Relaxed surfaces of LaIr2Ga3 (Cmcm)

Miller indices refer to the conventional cell with roughly a = 9.7 Å, b = 8.0 Å, c = 5.7 Å. A slab's termination, or an adsorbate's site, needn't be the most stable one. Unless it was free, the lattice is the bulk crystal's, which may come from another functional.

A (010) slab (18 Ga, 12 Ir and 6 La atoms), relaxed in r2SCAN:
36
Lattice="5.6656 0 0 0 9.7787 0 0 0 27.0123" pbc="T T F"
Ga 1.416 1.621 8.093
Ga 1.416 8.157 8.093
La 4.249 0 8.481
Ga 4.249 4.889 8.999
Ga 1.416 4.889 9.311
Ir 2.86 2.859 9.608
Ir 5.638 2.859 9.608
Ir 2.86 6.92 9.608
Ir 5.638 6.92 9.608
La 1.416 0 10.938
Ga 4.249 1.765 11.309
Ga 4.249 8.014 11.309
Ga 1.416 3.288 11.742
Ga 1.416 6.491 11.742
La 4.249 4.889 12.313
Ga 4.249 0 13.085
Ir 0 2.072 13.506
Ir 2.833 2.072 13.506
Ir 0 7.706 13.506
Ir 2.833 7.706 13.506
Ga 1.416 0 13.927
La 1.416 4.889 14.699
Ga 4.249 3.288 15.271
Ga 4.249 6.491 15.271
Ga 1.416 1.765 15.703
Ga 1.416 8.014 15.703
La 4.249 0 16.074
Ir 0.027 2.859 17.404
Ir 2.806 2.859 17.404
Ir 0.027 6.92 17.404
Ir 2.806 6.92 17.404
Ga 4.249 4.889 17.702
Ga 1.416 4.889 18.014
La 1.416 0 18.532
Ga 4.249 1.621 18.919
Ga 4.249 8.157 18.919

A (100) slab (18 Ga, 12 Ir and 6 La atoms), relaxed in r2SCAN with the first 12 atoms held:
36
Lattice="5.6656 0 0 0 7.9172 0 0 0 28.5771" pbc="T T F"
Ga 4.249 0.375 12.709
La 1.416 2.742 12.709
La 4.249 5.175 12.709
Ga 1.416 7.542 12.709
Ga 4.249 2.231 14.44
Ga 1.416 5.686 14.44
Ir 0 0 14.773
Ir 2.833 0 14.773
Ir 0 3.959 15.535
Ir 2.833 3.959 15.535
Ga 1.416 1.728 15.868
Ga 4.249 6.19 15.868
Ga 1.416 3.238 7.554
Ga 4.249 4.679 7.554
La 4.249 1.552 8.157
La 1.416 6.365 8.157
Ga 1.416 1.765 9.599
Ga 4.249 6.152 9.599
Ir 0 3.959 9.773
Ir 2.833 3.959 9.773
Ir 0 0 10.636
Ir 2.833 0 10.636
Ga 4.249 2.345 11.123
Ga 1.416 5.572 11.123
La 4.249 1.21 17.59
Ga 1.416 3.459 17.641
Ga 4.249 4.458 17.641
La 1.416 6.707 17.59
Ir 0 3.959 19.644
Ir 2.833 3.959 19.644
Ir 0 0 20.07
Ir 2.833 0 20.07
Ga 1.416 1.981 20.153
Ga 4.249 5.936 20.153
Ga 4.249 2.068 20.567
Ga 1.416 5.849 20.567

A (130) slab (30 Ga, 20 Ir and 10 La atoms), relaxed in r2SCAN:
60
Lattice="5.6656 0 0 0 15.1929 0 0 0 27.5215" pbc="T T F"
Ga 1.416 6.205 7.993
Ga 4.249 2.916 8.119
Ga 1.416 2.872 8.28
Ga 4.249 10.695 8.487
La 1.416 13.427 8.61
Ir 2.841 0.903 8.686
Ir 5.657 0.903 8.686
La 4.249 7.45 8.734
Ga 1.416 9.099 8.819
Ir 2.844 4.675 9.267
Ir 5.654 4.675 9.267
Ga 4.249 14.307 9.535
Ir 0.017 10.044 10.614
Ir 2.816 10.044 10.614
Ga 1.416 0.705 10.729
Ga 4.249 12.155 10.656
Ga 4.249 5.154 11.222
La 1.416 6.916 11.23
La 4.249 1.879 11.265
Ga 1.416 3.616 11.254
Ga 1.416 11.956 11.472
Ir 0.009 14.025 11.759
Ir 2.823 14.025 11.759
Ga 4.249 8.577 11.992
Ga 1.416 9.841 12.891
Ir 0.011 4.356 13.26
Ir 2.821 4.356 13.26
Ga 4.249 6.455 13.343
La 4.249 11.361 13.696
Ga 4.249 14.689 13.714
La 1.416 1.332 13.825
Ga 1.416 13.197 13.807
Ga 1.416 6.238 14.179
Ir 2.844 8.337 14.261
Ir 5.654 8.337 14.261
Ga 4.249 2.853 14.631
Ga 1.416 4.116 15.529
Ir 2.842 13.861 15.762
Ir 5.656 13.861 15.762
Ga 4.249 0.737 16.05
La 4.249 5.777 16.292
Ga 1.416 7.54 16.299
Ga 4.249 9.077 16.268
La 1.416 10.814 16.256
Ga 4.249 11.988 16.793
Ga 1.416 0.538 16.866
Ir 2.85 2.649 16.907
Ir 5.648 2.649 16.907
Ga 1.416 13.579 17.987
Ir 0.012 8.018 18.254
Ir 2.821 8.018 18.254
Ga 4.249 3.594 18.702
La 1.416 5.244 18.787
Ir 0.009 11.79 18.836
Ir 2.824 11.79 18.836
La 4.249 14.459 18.911
Ga 1.416 1.998 19.035
Ga 4.249 9.821 19.241
Ga 1.416 9.777 19.402
Ga 4.249 6.488 19.529

A (310) slab (24 Ga, 16 Ir and 8 La atoms), relaxed in r2SCAN:
48
Lattice="5.6656 0 0 0 12.843 0 0 0 26.8933" pbc="T T F"
Ga 1.416 6.393 8.135
La 1.416 11.8 8.239
Ir 2.915 4.52 8.401
Ir 5.584 4.52 8.401
Ga 4.249 9.795 8.379
Ga 1.416 2.431 8.483
Ga 1.416 8.726 8.819
Ga 4.249 2.52 8.917
Ga 4.249 11.88 9.683
La 4.249 6.784 9.867
Ir 0.045 0.964 10.169
Ir 2.787 0.964 10.169
Ir 0.01 9.937 10.638
Ir 2.823 9.937 10.638
La 1.416 4.406 10.862
Ga 1.416 7.897 11.336
Ga 1.416 11.847 11.427
Ga 4.249 2.326 11.768
Ga 1.416 1.486 12.188
Ga 4.249 8.885 12.404
Ga 4.249 4.603 12.796
La 4.249 12.23 12.882
Ir 0.01 6.653 12.977
Ir 2.823 6.653 12.977
Ir 2.843 2.592 13.917
Ir 5.655 2.592 13.917
La 1.416 9.857 14.011
Ga 1.416 4.641 14.097
Ga 1.416 0.36 14.489
Ga 4.249 7.758 14.705
Ga 1.416 6.919 15.125
Ga 4.249 10.24 15.466
Ga 4.249 1.348 15.557
La 4.249 4.839 16.031
Ir 2.843 12.151 16.255
Ir 5.655 12.151 16.255
Ir 2.878 8.281 16.725
Ir 5.62 8.281 16.725
La 1.416 2.461 17.027
Ga 1.416 10.208 17.21
Ga 1.416 6.724 17.976
Ga 4.249 0.518 18.075
Ga 4.249 6.814 18.41
Ir 0.082 4.725 18.492
Ir 2.751 4.725 18.492
Ga 1.416 12.292 18.515
La 4.249 10.288 18.654
Ga 4.249 2.851 18.758

A (110) slab (12 Ga, 8 Ir and 4 La atoms), relaxed in r2SCAN:
24
Lattice="5.6656 0 0 0 6.291 0 0 0 27.4397" pbc="T T F"
Ga 4.249 2.65 7.644
La 1.416 0.908 8.587
Ir 0.063 3.411 9.478
Ir 2.77 3.411 9.478
Ga 4.249 5.385 9.986
Ga 4.249 1.563 10.214
Ga 1.416 4.978 10.836
Ga 1.416 2.375 11.499
Ir 2.842 0.36 11.96
Ir 5.656 0.36 11.96
La 4.249 3.544 12.707
Ga 1.416 4.942 13.444
Ga 4.249 0.295 13.995
La 1.416 1.692 14.732
Ir 0.01 4.877 15.479
Ir 2.823 4.877 15.479
Ga 4.249 2.861 15.94
Ga 4.249 0.258 16.604
Ga 1.416 3.673 17.226
Ga 1.416 6.142 17.453
Ir 2.895 1.826 17.961
Ir 5.603 1.826 17.961
La 4.249 4.328 18.853
Ga 1.416 2.586 19.796
